Relaxed surfaces of NaFSr7O7 (P213)

Miller indices refer to the conventional cell with roughly a = 10.2 Å. A slab's termination, or an adsorbate's site, needn't be the most stable one. Unless it was free, the lattice is the bulk crystal's, which may come from another functional.

A (100) slab (8 F, 8 Na, 56 O and 56 Sr atoms), relaxed in PBEsol:
128
Lattice="10.2162 0 0 0 10.2162 0 0 0 33.5453" pbc="T T F"
Sr 1.313 6.383 7.714
F 8.948 1.273 7.846
Sr 8.872 4 7.834
Sr 1.44 1.298 7.862
O 3.819 1.276 7.857
Sr 6.222 1.294 7.925
O 1.261 3.841 7.898
Sr 3.888 3.89 7.899
Sr 8.883 8.784 7.875
O 1.256 8.944 7.882
Sr 3.888 8.896 7.872
O 6.402 3.741 7.955
O 3.714 6.398 7.966
Na 6.325 6.378 7.998
O 9.081 6.397 7.975
O 6.41 9.048 7.961
O 8.945 3.843 10.231
O 1.186 1.289 10.307
O 8.94 8.929 10.337
Sr 6.363 8.965 10.332
Sr 1.314 9.058 10.327
Na 3.855 1.268 10.362
O 6.459 1.271 10.392
Sr 1.261 3.735 10.372
Sr 6.396 3.816 10.384
O 3.813 3.923 10.357
F 1.272 6.383 10.356
Sr 3.95 6.397 10.389
Sr 8.837 6.352 10.436
O 3.837 8.864 10.366
Sr 8.918 1.317 10.469
O 6.401 6.408 10.521
Sr 3.805 3.79 12.8
O 1.29 8.92 12.815
O 8.924 1.183 12.934
Sr 1.291 1.295 12.933
Sr 6.363 1.39 12.925
O 1.347 3.837 12.926
Na 8.972 3.844 12.944
Sr 3.713 8.958 12.912
O 3.833 1.264 13.017
O 6.285 3.813 12.991
Sr 6.415 6.246 12.983
O 3.82 6.389 12.974
O 8.955 6.461 12.957
F 6.38 8.949 12.96
Sr 9.078 8.921 12.964
Sr 1.264 6.36 13.058
Sr 8.955 1.252 15.375
O 6.38 6.372 15.439
Sr 3.798 1.145 15.47
O 6.392 1.282 15.491
O 1.264 1.351 15.481
Sr 1.148 3.807 15.463
F 3.835 3.835 15.509
Sr 6.492 3.842 15.53
O 1.296 6.284 15.482
Sr 8.924 6.402 15.486
Sr 3.854 6.494 15.514
O 3.928 8.925 15.468
O 8.866 8.947 15.493
Na 1.25 8.969 15.526
O 8.925 3.808 15.595
Sr 6.407 8.909 15.626
Sr 1.299 6.415 17.919
Sr 1.384 1.266 18.015
O 3.817 1.3 17.951
F 8.943 1.273 18.036
Na 6.359 6.356 18.019
Sr 8.962 8.83 18.031
Sr 6.256 1.301 18.082
O 1.284 3.826 18.054
O 6.372 3.757 18.065
Sr 8.906 3.963 18.075
O 3.757 6.378 18.053
O 9.036 6.399 18.077
Sr 3.816 8.922 18.06
O 1.272 8.952 18.106
O 6.404 9.04 18.064
Sr 3.847 3.856 18.17
O 8.941 3.844 20.528
Sr 6.372 8.964 20.487
O 1.177 1.295 20.555
Na 3.864 1.264 20.601
O 6.455 1.272 20.619
Sr 1.255 3.718 20.62
Sr 6.399 3.813 20.612
O 3.816 3.925 20.612
F 1.272 6.375 20.585
Sr 3.97 6.403 20.582
Sr 8.821 6.366 20.633
O 3.847 8.863 20.589
O 8.928 8.936 20.571
Sr 1.307 9.078 20.563
Sr 8.914 1.318 20.745
O 6.398 6.404 20.731
O 1.293 8.916 23.024
Sr 3.81 3.791 23.076
Sr 3.729 8.972 23.109
O 8.922 1.185 23.188
Sr 1.288 1.292 23.161
Sr 6.369 1.373 23.174
O 1.351 3.837 23.153
O 6.294 3.82 23.238
Na 8.963 3.841 23.183
Sr 6.422 6.266 23.218
Sr 1.255 6.36 23.213
O 3.832 6.395 23.208
O 8.945 6.46 23.18
F 6.38 8.941 23.189
Sr 9.058 8.927 23.157
O 3.837 1.265 23.314
Na 1.217 8.947 25.547
Sr 8.996 1.218 25.646
O 6.369 1.267 25.648
O 1.294 1.367 25.591
Sr 1.114 3.815 25.62
O 1.301 6.277 25.585
O 3.973 8.927 25.571
O 8.822 8.926 25.579
Sr 3.764 1.108 25.711
F 3.84 3.835 25.7
Sr 6.549 3.811 25.684
O 8.927 3.832 25.688
O 6.364 6.38 25.664
Sr 8.996 6.429 25.673
Sr 3.775 6.541 25.67
Sr 6.421 8.941 25.831

A (100) slab (8 F, 8 Na, 56 O and 56 Sr atoms), relaxed in PBEsol:
128
Lattice="10.2162 0 0 0 10.2162 0 0 0 33.4968" pbc="T T F"
Sr 8.98 1.179 7.696
Sr 3.774 1.087 7.751
F 3.839 3.836 7.814
O 6.384 6.355 7.802
Sr 3.828 6.543 7.849
Sr 8.957 6.478 7.817
O 6.405 1.301 7.871
O 1.258 1.373 7.9
Sr 1.159 3.826 7.851
O 8.935 3.793 7.899
Sr 6.496 3.87 7.875
O 1.296 6.26 7.899
O 3.921 8.933 7.939
Sr 6.408 8.892 7.91
Na 1.234 8.944 7.995
O 8.875 8.964 7.961
O 3.814 1.299 10.148
Sr 1.389 1.254 10.341
Sr 6.253 1.287 10.347
F 8.949 1.276 10.286
O 1.275 3.823 10.338
O 6.38 3.761 10.315
Sr 1.299 6.427 10.267
O 3.766 6.378 10.312
Na 6.361 6.383 10.278
O 9.029 6.398 10.333
Sr 3.849 3.852 10.431
Sr 8.905 3.963 10.365
Sr 8.945 8.839 10.386
Sr 3.828 8.935 10.393
O 6.402 9.032 10.38
O 1.268 8.952 10.482
O 8.944 3.842 12.824
Sr 6.368 8.968 12.81
O 1.179 1.296 12.915
O 6.456 1.275 12.929
Sr 1.254 3.718 12.924
Sr 6.397 3.811 12.879
O 3.812 3.926 12.877
F 1.27 6.374 12.937
Sr 3.973 6.406 12.871
Sr 8.822 6.368 12.938
O 8.929 8.934 12.947
Sr 1.311 9.076 12.915
Na 3.868 1.252 12.982
O 6.4 6.401 13.018
O 3.847 8.865 12.951
Sr 8.914 1.311 13.055
Sr 3.81 3.8 15.327
O 1.355 3.834 15.447
Na 8.964 3.858 15.446
O 1.293 8.919 15.393
O 8.918 1.178 15.485
Sr 1.292 1.292 15.493
O 3.837 1.266 15.547
Sr 6.362 1.385 15.457
O 6.284 3.813 15.474
Sr 6.416 6.25 15.49
O 3.827 6.384 15.469
O 8.951 6.455 15.457
Sr 3.724 8.947 15.459
F 6.378 8.945 15.477
Sr 9.07 8.914 15.51
Sr 1.264 6.359 15.579
Sr 8.952 1.251 17.918
O 6.379 6.374 17.95
Sr 3.8 1.142 18.007
O 1.266 1.347 18.04
O 6.389 1.276 18.028
Sr 1.146 3.806 17.987
F 3.838 3.837 18.02
Sr 6.493 3.839 18.038
O 1.298 6.286 18.012
Sr 8.925 6.4 18.004
Sr 3.854 6.493 18.04
O 3.932 8.921 18.023
O 8.862 8.942 18.049
O 8.923 3.811 18.103
Na 1.252 8.967 18.051
Sr 6.407 8.909 18.17
Sr 1.302 6.419 20.442
O 3.816 1.293 20.479
O 1.287 3.826 20.55
O 6.37 3.757 20.546
Na 6.348 6.361 20.515
Sr 1.394 1.259 20.559
Sr 6.244 1.297 20.626
F 8.946 1.266 20.56
Sr 8.905 3.968 20.582
O 3.76 6.383 20.568
O 9.038 6.404 20.582
Sr 8.962 8.827 20.573
Sr 3.819 8.919 20.618
O 6.405 9.034 20.619
Sr 3.848 3.86 20.687
O 1.272 8.95 20.673
O 8.948 3.844 23.015
Sr 1.271 3.731 23.111
Sr 6.388 3.827 23.103
O 3.814 3.924 23.117
Sr 6.367 8.961 23.066
Sr 1.311 9.071 23.132
O 1.187 1.29 23.163
Na 3.856 1.275 23.219
O 6.451 1.27 23.185
Sr 8.917 1.319 23.23
F 1.267 6.384 23.211
Sr 3.963 6.395 23.15
Sr 8.827 6.362 23.156
O 3.837 8.869 23.182
O 8.941 8.931 23.159
O 6.402 6.408 23.348
Na 8.982 3.836 25.502
O 1.342 3.856 25.536
O 8.92 1.152 25.598
Sr 6.389 1.435 25.648
Sr 3.808 3.784 25.587
O 6.295 3.825 25.558
O 3.811 6.409 25.626
O 8.958 6.481 25.596
O 1.281 8.901 25.598
Sr 9.058 8.934 25.646
Sr 3.721 8.978 25.622
O 3.833 1.247 25.694
Sr 1.259 1.37 25.68
Sr 6.442 6.195 25.746
F 6.377 8.945 25.682
Sr 1.236 6.287 25.801
